Relaxed structures: I41/amd Sn(101) on Cmcm NiB(010)

4 cells of Sn(101) on 9 of NiB(010), with [1-1-1] along [100]; the film is strained by +2.2% and −2.3% in the plane and +0.4% along its normal. The learned potential PET-MAD placed the film on the substrate, for up to three pairs of terminations. DFT then relaxed up to 6 Å on each side of the interface, with the rest of the substrate held and the rest of the film rigid, and the same atoms of each slab alone.

The interface (B54Ni54Sn40), relaxed in r2SCAN+rVV10:
148
Lattice="-8.7238 0 0 -2.9079 -8.877 0 0 0 38.4" pbc="T T F"
Ni -8.722 -8.136 7.607
Ni -5.814 -8.136 7.607
Ni -2.906 -8.136 7.607
Ni -8.722 -5.177 7.607
Ni -5.814 -5.177 7.607
Ni -2.906 -5.177 7.607
Ni -8.722 -2.218 7.607
Ni -5.814 -2.218 7.607
Ni -2.906 -2.218 7.607
B -10.177 -6.657 8.017
B -7.269 -6.657 8.017
B -4.362 -6.657 8.017
B -7.269 -3.698 8.017
B -4.362 -3.698 8.017
B -1.454 -3.698 8.017
B -7.269 -0.739 8.017
B -4.362 -0.739 8.017
B -1.454 -0.739 8.017
B -10.177 -8.136 9.045
B -7.269 -8.136 9.045
B -4.361 -8.136 9.045
B -10.177 -5.177 9.045
B -7.269 -5.177 9.045
B -4.361 -5.177 9.045
B -7.269 -2.218 9.045
B -4.361 -2.218 9.045
B -1.453 -2.218 9.045
Ni -8.725 -6.657 9.654
Ni -5.817 -6.657 9.654
Ni -2.91 -6.657 9.654
Ni -8.725 -3.698 9.654
Ni -5.817 -3.698 9.654
Ni -2.91 -3.698 9.654
Ni -8.725 -0.739 9.654
Ni -5.817 -0.739 9.654
Ni -2.91 -0.739 9.654
Ni -10.18 -8.137 11.142
Ni -7.272 -8.137 11.142
Ni -4.364 -8.137 11.142
Ni -10.18 -5.178 11.142
Ni -7.272 -5.178 11.142
Ni -4.364 -5.178 11.142
Ni -7.272 -2.219 11.142
Ni -4.364 -2.219 11.142
Ni -1.456 -2.219 11.142
B -8.724 -6.658 11.704
B -5.816 -6.658 11.704
B -2.908 -6.658 11.704
B -8.724 -3.699 11.704
B -5.816 -3.699 11.704
B -2.908 -3.699 11.704
B -8.724 -0.74 11.704
B -5.816 -0.74 11.704
B -2.908 -0.74 11.704
B -8.719 -8.138 12.703
B -5.817 -8.138 12.705
B -2.914 -8.138 12.703
B -8.721 -5.176 12.703
B -5.814 -5.174 12.72
B -2.914 -5.175 12.71
B -8.727 -2.222 12.707
B -5.812 -2.221 12.717
B -2.914 -2.222 12.716
Ni -7.256 -6.652 13.284
Ni -4.37 -6.653 13.288
Ni -10.179 -6.649 13.275
Ni -7.263 -3.696 13.292
Ni -4.366 -3.696 13.301
Ni -1.461 -3.694 13.286
Ni -7.271 -0.748 13.278
Ni -4.353 -0.748 13.29
Ni -1.466 -0.75 13.286
Ni -8.708 -8.137 14.749
Ni -5.81 -8.132 14.774
Ni -2.927 -8.143 14.754
Ni -8.71 -5.17 14.76
Ni -5.815 -5.177 14.808
Ni -2.922 -5.163 14.78
Ni -8.734 -2.226 14.772
Ni -5.813 -2.235 14.796
Ni -2.914 -2.225 14.802
B -10.161 -6.658 15.322
B -7.29 -0.755 15.342
B -7.261 -6.648 15.379
B -4.368 -6.648 15.401
B -7.289 -3.704 15.415
B -1.454 -3.691 15.371
B -4.351 -0.755 15.393
B -1.466 -0.744 15.389
B -4.366 -3.692 15.476
B -10.184 -8.145 16.3
B -7.268 -8.139 16.332
B -10.17 -5.186 16.308
B -4.357 -8.134 16.358
B -7.292 -5.189 16.396
B -4.345 -5.191 16.401
B -7.295 -2.218 16.373
B -4.36 -2.201 16.433
B -1.453 -2.208 16.394
Ni -2.832 -6.702 16.845
Ni -5.872 -0.715 16.836
Ni -8.739 -6.687 16.874
Ni -5.844 -6.723 16.944
Ni -8.775 -3.693 16.903
Ni -5.878 -3.706 16.943
Ni -2.825 -3.695 16.945
Ni -8.73 -0.729 16.88
Ni -2.883 -0.688 16.938
Sn -9.859 -8.089 18.863
Sn -3.873 -5.567 18.886
Sn -4.621 -1.365 18.949
Sn -8.098 -5.376 18.979
Sn -5.652 -7.985 19.283
Sn -1.662 -3.6 19.352
Sn -0.521 -0.966 19.436
Sn -5.905 -3.764 19.904
Sn -7.028 -6.842 21.707
Sn -2.618 -6.696 21.661
Sn -7.683 -2.313 21.759
Sn -3.266 -2.337 21.763
Sn -9.157 -4.858 22.536
Sn -4.839 -4.877 22.528
Sn -5.487 -0.451 22.576
Sn -1.121 -0.324 22.554
Sn -10.221 -7.758 24.45
Sn -5.859 -7.758 24.45
Sn -6.586 -3.319 24.45
Sn -2.224 -3.319 24.45
Sn -8.05 -5.835 25.276
Sn -3.688 -5.835 25.276
Sn -8.777 -1.396 25.276
Sn -4.415 -1.396 25.276
Sn -9.091 -8.81 27.253
Sn -4.729 -8.81 27.253
Sn -9.818 -4.372 27.253
Sn -5.456 -4.372 27.253
Sn -6.921 -6.885 28.114
Sn -2.559 -6.885 28.114
Sn -7.648 -2.446 28.114
Sn -3.286 -2.446 28.114
Sn -8.772 -5.306 30.006
Sn -4.41 -5.306 30.006
Sn -5.137 -0.868 30.006
Sn -0.775 -0.868 30.006
Sn -10.188 -7.858 30.798
Sn -5.826 -7.858 30.798
Sn -6.553 -3.419 30.798
Sn -2.191 -3.419 30.798

The strained slab of I41/amd Sn(101) alone (Sn40), relaxed in r2SCAN+rVV10:
40
Lattice="-8.7238 0 0 -2.9079 -8.877 0 0 0 25.6" pbc="T T F"
Sn -3.685 -5.765 6.925
Sn -8.069 -5.738 7.004
Sn -8.846 -1.305 7.049
Sn -4.5 -1.279 7.146
Sn -9.543 -8.242 7.746
Sn -5.13 -8.259 7.768
Sn -5.807 -3.907 7.778
Sn -1.49 -3.884 7.778
Sn -6.967 -6.759 9.65
Sn -2.629 -6.725 9.636
Sn -7.668 -2.349 9.63
Sn -3.29 -2.349 9.682
Sn -5.545 -0.384 10.431
Sn -9.182 -4.829 10.476
Sn -4.838 -4.823 10.497
Sn -1.163 -0.374 10.451
Sn -10.217 -7.767 12.415
Sn -5.855 -7.767 12.415
Sn -6.582 -3.329 12.415
Sn -2.22 -3.329 12.415
Sn -8.046 -5.844 13.241
Sn -3.684 -5.844 13.241
Sn -8.773 -1.405 13.241
Sn -4.411 -1.405 13.241
Sn -9.086 -8.819 15.218
Sn -4.724 -8.819 15.218
Sn -9.813 -4.381 15.218
Sn -5.452 -4.381 15.218
Sn -6.917 -6.894 16.079
Sn -2.555 -6.894 16.079
Sn -7.644 -2.455 16.079
Sn -3.282 -2.455 16.079
Sn -8.768 -5.315 17.971
Sn -4.406 -5.315 17.971
Sn -5.133 -0.877 17.971
Sn -0.771 -0.877 17.971
Sn -10.184 -7.867 18.763
Sn -5.822 -7.867 18.763
Sn -6.549 -3.429 18.763
Sn -2.187 -3.429 18.763
